Relaxed point defects in C5TiTaSc4 (Cm)

Each is one defect in a periodic cell, named by the atoms that it adds and removes. Nearby atoms may have rearranged, and its site needn't be the most stable one. Unless it was free, the lattice is the bulk crystal's, which may come from another functional.

O in place of one C atom (C24OSc20Ta5Ti5, net moment 4.9 μB), relaxed in r2SCAN:
55
Lattice="-7.6826 0 5.3248 -1.2451 -4.8934 10.513 -2.4903 0 21.0261" pbc="T T T"
Sc -1.15 -1.756 6.573
C -3.06 -1.511 7.912
Sc -2.123 -3.14 9.214
Sc -4.949 -1.749 9.251
Ti -2.361 -0.002 9.346
Ti -7.941 -0.059 9.512
C -1.248 -1.523 10.539
C -4.067 -3.384 10.57
C -6.916 -1.491 10.571
Sc -3.18 -1.742 11.815
Sc -6.005 -3.152 11.852
O -2.262 -3.191 13.146
C -7.915 -3.376 13.197
C -5.066 -1.534 13.158
Sc -4.129 -3.134 14.482
Sc -6.971 -1.758 14.517
Ti -7.21 -4.89 14.659
C -3.278 -4.887 15.793
C -6.103 -3.388 15.807
C -3.272 -1.518 15.752
C -6.118 -0.001 15.821
Ta -2.16 -0.003 16.944
Ta -4.991 -4.889 16.958
Sc -2.378 -3.153 17.073
Sc -8.052 -3.147 17.124
Sc -5.212 -1.746 17.092
C -4.294 -3.377 18.424
C -7.138 -1.53 18.465
Sc -3.349 -1.769 19.712
Sc -6.179 -3.143 19.756
Sc -9.005 -1.755 19.793
C -8.138 -3.397 21.049
C -5.28 -1.499 21.043
C -5.318 -4.892 21.078
C -8.157 -0.001 21.08
Ta -4.266 -0.064 22.113
Ta -6.996 -4.885 22.272
Sc -4.4 -3.16 22.339
Sc -7.238 -1.741 22.358
C -6.333 -3.368 23.673
C -9.147 -1.515 23.711
C -3.511 -1.447 23.664
Sc -8.214 -3.136 25.029
Sc -5.396 -1.742 25
Ti -5.616 -4.89 25.161
C -4.534 -3.396 26.285
C -7.349 -1.493 26.321
C -10.161 -3.393 26.357
Ta -9.073 -4.89 27.487
Sc -6.46 -3.147 27.607
Sc -9.278 -1.73 27.636
C -8.366 -3.377 28.977
Sc -10.271 -3.134 30.301
Ti -7.705 -4.883 30.365
C -3.766 -4.891 31.549
